Relaxed surfaces of Mg3Hg2Se5 (C2)

Miller indices refer to the conventional cell with roughly a = 13.4 Å, b = 6.0 Å, c = 9.5 Å, beta = 135.0°. A slab's termination, or an adsorbate's site, needn't be the most stable one. Unless it was free, the lattice is the bulk crystal's, which may come from another functional.

A (42-3) slab (10 Hg, 15 Mg and 25 Se atoms), relaxed in r2SCAN+rVV10 with the first 10 atoms held:
50
Lattice="7.3815 0 0 -2.5364 17.3316 0 0 0 22.9554" pbc="T T F"
Se 6.106 0.903 11.402
Se 3.702 7.86 11.422
Mg 3.697 0.025 11.47
Mg 6.135 3.464 11.496
Se 1.174 4.299 11.548
Hg 1.191 6.961 11.465
Mg 3.656 10.422 11.497
Se -1.282 11.181 11.479
Hg -1.283 13.851 11.491
Se 1.209 14.801 11.553
Se 1.298 4.311 6.973
Se 1.154 14.723 6.961
Se 6.246 0.69 7.128
Se 3.724 7.636 7.122
Se -1.113 11.235 7.133
Mg 1.482 6.709 7.717
Mg -0.998 13.666 7.698
Mg 1.446 17.106 7.684
Hg 6.475 3.173 7.755
Hg 4.043 10.113 7.785
Hg 2.353 3.531 9.242
Hg 2.251 13.942 9.205
Mg 0.002 0.007 9.319
Mg 4.871 6.936 9.285
Se -0.109 7.846 9.292
Mg -0.056 10.423 9.306
Se 4.829 14.774 9.331
Se 2.44 0.822 9.374
Se 4.901 4.386 9.462
Se 2.36 11.268 9.453
Se 2.467 0.948 13.513
Se 2.372 11.306 13.521
Se 4.896 4.285 13.589
Se -0.053 7.889 13.646
Se 4.782 14.787 13.638
Hg 7.282 0.165 13.719
Mg 2.454 3.505 13.682
Hg 4.779 6.983 13.731
Mg -0.05 10.454 13.652
Mg 2.391 13.872 13.676
Hg 4.035 10.179 15.233
Mg -0.999 13.713 15.237
Hg 1.517 17.079 15.225
Mg 6.466 3.289 15.288
Mg 1.495 6.733 15.25
Se 1.297 4.313 15.794
Se -1.102 11.279 15.827
Se 1.258 14.598 15.849
Se 6.249 0.89 16.02
Se 3.685 7.727 15.999

A (221) slab (10 Hg, 15 Mg and 25 Se atoms), relaxed in r2SCAN+rVV10 with the first 10 atoms held:
50
Lattice="7.3379 0 0 -2.3562 17.3669 0 0 0 22.9865" pbc="T T F"
Se 0.054 2.569 11.419
Mg 0.009 0.012 11.512
Mg 2.447 3.482 11.501
Se 2.388 6.046 11.491
Hg 4.903 6.942 11.506
Se 4.873 9.609 11.495
Hg 0.074 10.417 11.479
Mg 2.535 13.886 11.494
Se 2.602 16.446 11.504
Se 0.109 13.083 11.568
Se 0.036 13.057 7.003
Se 2.512 16.501 6.958
Se -0.182 2.626 7.107
Se 2.331 6.204 7.092
Se 4.874 9.743 7.146
Mg 7.028 0.194 7.677
Mg -0.219 10.67 7.719
Mg 2.204 14.124 7.671
Hg 2.044 3.733 7.785
Hg 4.574 7.26 7.788
Hg -1.062 13.852 9.248
Hg 1.434 17.312 9.205
Mg 6.139 3.451 9.298
Mg 1.293 6.946 9.317
Se 1.351 9.514 9.303
Mg 3.745 10.455 9.312
Se 6.242 6.017 9.388
Se 3.69 13.021 9.381
Se -1.148 16.531 9.401
Se 3.729 2.616 9.463
Se 3.807 12.973 13.528
Se 3.657 2.642 13.603
Se 1.363 9.47 13.608
Se -1.178 16.481 13.609
Hg 6.264 3.364 13.738
Se 6.208 6.065 13.67
Mg 1.286 6.906 13.687
Mg 3.742 10.409 13.706
Mg -1.146 13.913 13.688
Hg 1.402 17.335 13.75
Hg -0.35 10.663 15.207
Hg 2.183 14.139 15.215
Mg 7.04 0.208 15.325
Mg 2.148 3.683 15.335
Mg 4.6 7.126 15.284
Se 2.394 6.107 15.828
Se 4.761 9.557 15.872
Se -0.092 13.137 15.895
Se -0.013 2.597 16.017
Se 2.48 16.587 16.034

A (20-1) slab (8 Hg, 12 Mg and 20 Se atoms), relaxed in r2SCAN+rVV10 with the first 14 atoms held:
40
Lattice="7.3815 0 0 2.4828 10.9837 0 0 0 27.7072" pbc="T T F"
Mg 3.686 1.643 11.827
Mg 8.618 7.135 11.827
Se 6.106 1.073 12.438
Se 3.656 6.565 12.438
Hg 7.384 3.3 13.16
Hg 4.934 8.792 13.16
Se 2.494 2.648 13.854
Se 7.426 8.14 13.854
Hg 3.674 4.937 14.548
Hg 8.606 10.429 14.548
Se 6.184 4.4 15.269
Se 3.735 9.892 15.269
Mg 2.445 1.089 15.88
Mg 7.377 6.581 15.88
Se 5.856 10.874 6.964
Hg 5.229 1.131 7.931
Se 5.148 6.92 8.347
Se 7.658 1.504 8.399
Hg 3.009 7.924 8.904
Mg 6.063 9.323 8.867
Mg 1.258 3.439 9.609
Se 3.724 3.242 9.837
Se 8.454 8.972 10.009
Mg 0.098 0.105 10.506
Mg 4.889 5.394 10.461
Se 7.365 5.033 11.09
Se 5.002 10.41 11.059
Se 4.863 0.551 16.592
Se 2.416 6.018 16.678
Mg 6.188 2.654 17.221
Mg 3.599 8.279 17.224
Se 6.195 8.013 17.708
Se 1.159 2.033 17.874
Mg 2.705 3.926 18.132
Hg 5.627 5.83 18.753
Mg 7.601 10.156 18.805
Se 2.415 8.952 19.348
Se 4.897 3.563 19.356
Hg 4.318 10.483 19.871
Se 3.952 0.464 20.593
